Relaxed structures from a DFT study of Al on Zr's site next to Si on Hf's site in HfZrO4 (Pc); polar orthorhombic phase, Hf and Zr in alternate (001) planes

They can include metastable forms, forms that only their symmetry keeps from distorting, and reference structures, such as a clean host or a free molecule. Many lattices were held, and may come from another functional. Learned potentials proposed many of the starting structures, and made any amorphous part.

A supercell with the defect (1 Al, 23 Hf, 96 O, 1 Si and 23 Zr atoms, charge -1), relaxed in r2SCAN:
144
Lattice="-5.2731 -10.1022 5.0861 -5.25 5.0511 -10.1482 5.2808 -5.0511 -10.1641" pbc="T T T"
Al -0.313 -1.3 -17.595
O -1.399 -4.902 -16.46
O -1.401 0.115 -16.491
O -0.712 -2.206 -15.967
Hf -2.444 -6.256 -15.211
Hf 0.173 -3.864 -15.22
Hf -2.446 -1.175 -15.202
O -1.171 0.197 -13.966
O -3.799 -5.253 -13.938
O -1.178 -4.867 -13.939
O -3.778 -0.168 -13.897
O -4.482 -7.983 -13.452
O -1.877 -7.284 -13.459
O -4.544 -2.864 -13.413
O 0.702 -2.864 -13.42
O -1.911 -2.179 -13.423
Zr -2.739 -9.075 -12.837
Zr -5.354 -6.299 -12.686
Zr -0.144 -6.223 -12.66
Zr -2.776 -3.86 -12.672
Zr 2.486 -3.856 -12.672
Zr -0.15 -1.18 -12.696
Zr -2.751 1.241 -12.656
O -4.123 -10.382 -11.648
O -1.419 -9.934 -11.416
O -4.04 -5.244 -11.382
O 1.174 -5.214 -11.376
O -1.443 -4.869 -11.378
O -1.406 0.212 -11.392
O 3.74 -4.876 -11.342
O -4.037 -0.005 -11.318
O -3.352 -7.959 -10.898
O -5.989 -7.31 -10.93
O -0.718 -7.25 -10.861
O -3.378 -2.781 -10.903
O 1.879 -2.814 -10.895
O -5.979 -2.213 -10.855
O -0.738 -2.18 -10.872
O -3.273 2.518 -10.808
Hf -5.06 -9.002 -10.256
Hf -2.443 -11.28 -10.176
Hf -2.47 -6.279 -10.151
Hf 0.189 -8.913 -10.136
Hf 2.859 -6.241 -10.065
Hf -5.07 -3.883 -10.123
Hf 0.175 -3.854 -10.134
Hf -2.453 -1.13 -10.115
Hf -5.027 1.358 -9.991
O -3.829 -10.286 -8.975
O -1.176 -9.928 -8.889
O -3.8 -5.231 -8.862
O 1.506 -5.199 -8.855
O -1.167 -4.872 -8.862
O -6.406 0.218 -8.864
O -1.149 0.197 -8.881
O 4.304 -5.065 -8.816
O -6.413 -4.855 -8.798
O -3.76 -0.057 -8.822
O -1.925 -12.268 -8.371
O -4.571 -7.931 -8.368
O -7.165 -7.237 -8.38
O -4.512 -2.823 -8.384
O -1.916 -2.175 -8.363
O 0.725 -7.894 -8.348
O -1.917 -7.235 -8.349
O 3.386 -7.242 -8.274
O 0.731 -2.866 -8.342
O -7.171 -2.17 -8.342
O -4.576 2.352 -8.226
Zr -0.122 -11.309 -7.603
Zr -2.794 -8.919 -7.644
Zr 2.502 -8.912 -7.581
Zr -0.139 -6.228 -7.594
Zr -2.779 -3.861 -7.599
Zr 2.538 -3.873 -7.579
Zr -5.405 -1.176 -7.602
Zr -0.137 -1.184 -7.617
Zr -2.771 1.328 -7.568
Zr -5.436 -6.275 -7.539
Zr -8.066 -3.9 -7.546
O -4.038 -10.271 -6.368
O 1.202 -10.266 -6.31
O -1.422 -9.902 -6.322
O -4.119 -5.177 -6.298
O 1.21 -5.232 -6.29
O -1.432 -4.864 -6.3
O -4.06 -0.167 -6.301
O -1.411 0.188 -6.345
O -6.976 -5.182 -6.228
O -6.013 -2.288 -5.851
O -0.735 -12.343 -5.841
O -3.386 -7.85 -5.848
O 1.905 -7.903 -5.771
O -0.722 -7.255 -5.807
O -8.648 -2.785 -5.846
O -3.339 -2.811 -5.81
O 1.923 -2.845 -5.812
O -0.708 -2.187 -5.8
O -6.038 -7.244 -5.681
O -3.346 2.178 -5.735
Hf 0.173 -14.049 -5.062
Hf -2.427 -11.289 -5.096
Hf -5.066 -8.937 -5.064
Hf 0.173 -8.921 -5.055
Hf 0.182 -3.857 -5.051
Hf -2.461 -1.132 -5.083
Si -7.547 -6.378 -5.008
Hf -2.431 -6.234 -5.045
Hf -5.032 -3.823 -4.985
O -8.682 -5.242 -4.254
O -3.79 -10.285 -3.835
O -1.163 -9.964 -3.786
O -3.72 -5.207 -3.766
O -6.278 -4.856 -3.753
O -1.131 -4.871 -3.773
O -3.824 -0.174 -3.78
O -1.195 0.22 -3.809
O -7.188 -7.154 -3.45
O -1.873 -12.351 -3.335
O -4.515 -7.92 -3.304
O -1.876 -7.246 -3.293
O 0.738 -2.85 -3.282
O -1.929 -2.179 -3.322
O -4.504 -2.831 -3.243
Zr -0.18 -1.178 -2.565
Zr -2.747 -8.925 -2.539
Zr -5.344 -6.228 -2.531
Zr -0.113 -6.203 -2.46
Zr -2.722 -3.838 -2.473
O -4.028 -10.28 -1.289
O -1.395 -9.928 -1.22
O -4.068 -5.213 -1.219
O -1.441 -4.909 -1.228
O -3.373 -7.868 -0.788
O -6.054 -7.31 -0.836
O -0.758 -2.227 -0.786
O -3.351 -2.837 -0.676
Hf -2.441 -11.28 0.007
Hf -5.075 -8.932 -0.022
Hf -2.459 -6.238 0.039
O -3.809 -10.276 1.196
O -3.809 -5.199 1.293
O -4.538 -7.858 1.684
O -4.339 -10.016 3.569
